Relaxed surfaces of WSc2B6 (R-3m)

Miller indices refer to the conventional cell with roughly a = 5.3 Å, c = 10.2 Å. A slab's termination, or an adsorbate's site, needn't be the most stable one. Unless it was free, the lattice is the bulk crystal's, which may come from another functional.

A (01-12) slab (18 B, 6 Sc and 3 W atoms), relaxed in r2SCAN:
27
Lattice="4.5711 0 0 0 5.3381 0 0 0 24.0102" pbc="T T F"
Sc 2.036 0 7.382
B 4.242 0.864 7.594
B 4.242 4.474 7.594
B 0.829 1.792 8.494
B 0.829 3.546 8.494
W 3.149 2.669 8.637
B 1.864 0.886 9.71
B 1.864 4.452 9.71
Sc 4.152 0 9.799
B 2.91 1.781 10.848
Sc 0.64 2.669 10.838
B 2.91 3.558 10.848
W 1.663 0 12.005
B 3.948 0.892 12.005
B 3.948 4.446 12.005
B 0.416 1.781 13.163
Sc 2.685 2.669 13.173
B 0.416 3.558 13.163
Sc 3.744 0 14.211
B 1.462 0.886 14.3
B 1.462 4.452 14.3
W 0.177 2.669 15.373
B 2.497 1.792 15.516
B 2.497 3.546 15.516
B 3.654 0.864 16.416
B 3.654 4.474 16.416
Sc 1.29 0 16.628

A (11-23) slab (30 B, 10 Sc and 5 W atoms), relaxed in r2SCAN:
45
Lattice="4.5711 0 0 -1.4542 8.7047 0 0 0 23.9785" pbc="T T F"
B 0.764 4.575 7.541
B 4.213 1.838 7.598
B 1.785 7.53 7.613
Sc 2.065 0.929 7.66
Sc -0.451 6.662 7.673
W 3.129 3.763 7.984
B 1.828 5.857 8.038
B 4.289 0.1 8.106
B 0.821 2.985 8.088
B 2.904 5.521 9.519
B -0.634 8.412 9.494
B 1.87 2.591 9.56
Sc 4.152 1.776 9.935
Sc 0.635 4.686 9.916
W 1.66 7.607 9.913
B 1.87 0.949 10.212
B 2.921 3.871 10.242
B -0.628 6.786 10.196
B 2.906 0.583 11.634
B 0.416 6.411 11.639
B 3.951 3.499 11.654
W 1.663 2.678 11.989
Sc 2.697 5.575 11.994
Sc -0.826 8.486 11.985
B 3.945 1.857 12.325
B 0.419 4.773 12.344
B 1.456 7.65 12.339
B 0.404 1.486 13.736
B 1.455 4.407 13.766
B 2.499 7.275 13.782
Sc 3.744 3.58 14.044
Sc 2.69 0.67 14.062
W 0.211 6.454 14.066
B 1.456 2.765 14.419
B 2.505 5.649 14.484
B -1.033 8.54 14.459
B 2.505 2.371 15.891
B 3.608 5.256 15.872
B 0.043 8.204 15.94
W 0.196 1.593 15.994
Sc 1.261 4.427 16.319
Sc 2.322 7.399 16.305
B 2.562 0.782 16.437
B 3.684 3.519 16.381
B 0.087 6.531 16.366

A (10-11) slab (36 B, 12 Sc and 6 W atoms), relaxed in r2SCAN:
54
Lattice="4.5711 0 0 -1.6627 8.6672 0 0 0 27.5165" pbc="T T F"
B 2.598 4.207 7.702
B 1.721 5.478 7.679
Sc 0.372 3.538 8.053
Sc 1.915 7.945 8.106
B 2.688 2.892 8.728
B 0.595 6.023 8.773
B 3.765 1.557 8.894
B -0.371 7.454 8.908
W 1.44 1.011 9.608
W 2.973 5.461 9.573
B 1.656 3.382 10.202
B 0.622 4.834 10.202
B 3.739 0.49 10.252
B -1.455 7.715 10.252
Sc 3.938 2.834 10.925
Sc 0.839 7.173 10.962
B 1.652 2.291 11.627
B 2.692 0.842 11.653
B -0.409 5.188 11.651
B 3.131 6.627 11.681
Sc 0.417 0.3 12.362
Sc 1.874 4.634 12.355
B 0.624 2.643 13.05
B -0.415 4.085 13.053
B 2.08 6.969 13.069
B 1.037 8.421 13.065
W 2.901 2.099 13.747
W -0.201 6.419 13.77
B 0.62 1.548 14.448
B 1.663 0.096 14.451
B 3.115 4.433 14.464
B 2.076 5.874 14.466
Sc 0.826 3.883 15.161
Sc 2.283 8.217 15.155
B 4.14 1.891 15.835
B 3.109 3.33 15.866
B 1.048 6.226 15.89
B 0.008 7.675 15.864
Sc 1.861 1.344 16.555
Sc 3.333 5.684 16.592
B 4.155 0.802 17.265
B 2.078 3.683 17.315
B 1.044 5.135 17.314
B -1.039 8.027 17.265
W -0.273 3.056 17.944
W 1.26 7.507 17.909
B 3.071 1.064 18.608
B -1.065 6.96 18.622
B 2.105 2.494 18.743
B 0.012 5.625 18.789
Sc 0.785 0.572 19.41
Sc 2.328 4.979 19.464
B 0.979 3.039 19.837
B 0.102 4.31 19.815

A (20-25) slab (42 B, 14 Sc and 7 W atoms), relaxed in r2SCAN with the first 24 atoms held:
63
Lattice="5.3381 0 0 -2.6691 10.2446 0 0 0 25.3087" pbc="T T F"
B 1.783 3.244 10.747
B 3.555 3.244 10.747
Sc 2.669 5.513 10.998
B -1.778 7.789 11.253
B 1.778 7.789 11.253
W 2.669 10.059 11.509
B 0.891 2.083 11.765
B 4.447 2.083 11.765
Sc 0 4.36 12.02
B -0.886 6.628 12.271
B 0.886 6.628 12.271
Sc 0 8.897 12.522
B 1.778 0.929 12.777
B 3.561 0.929 12.777
W 2.669 3.198 13.033
B 1.778 5.467 13.289
B 3.561 5.467 13.289
Sc 2.669 7.743 13.544
B -1.783 10.012 13.794
B 1.783 10.012 13.794
Sc 0 2.036 14.045
B -0.891 4.313 14.3
B 0.891 4.313 14.3
W 0 6.582 14.556
Sc 0 4.5 7.466
B -0.82 6.692 7.834
B 0.82 6.692 7.834
Sc 0 8.983 7.885
B 1.851 1.149 8.32
B 3.487 1.149 8.32
B 1.799 5.528 8.621
B 3.539 5.528 8.621
W 2.669 3.23 8.687
Sc 2.669 7.804 8.9
B -1.79 10.12 9.159
B 1.79 10.12 9.159
Sc 0 2.125 9.438
B -0.885 4.408 9.712
B 0.885 4.408 9.712
W 0 6.665 10.05
B -0.89 8.942 10.204
B 0.89 8.942 10.204
Sc 2.669 0.955 10.559
B -0.886 8.82 14.847
B 0.886 8.82 14.847
Sc 2.669 0.885 15.004
B 1.768 3.154 15.3
B 3.57 3.154 15.3
Sc 2.669 5.46 15.509
B -1.777 7.708 15.944
B 1.777 7.708 15.944
W 2.669 9.976 16.016
B 0.872 1.948 16.402
B 4.467 1.948 16.402
Sc 0 4.215 16.653
B -0.88 6.467 16.867
B 0.88 6.467 16.867
B 1.82 0.81 17.234
B 3.519 0.81 17.234
Sc 0 8.809 17.19
W 2.669 3.135 17.33
B 1.838 5.15 17.674
B 3.5 5.15 17.674
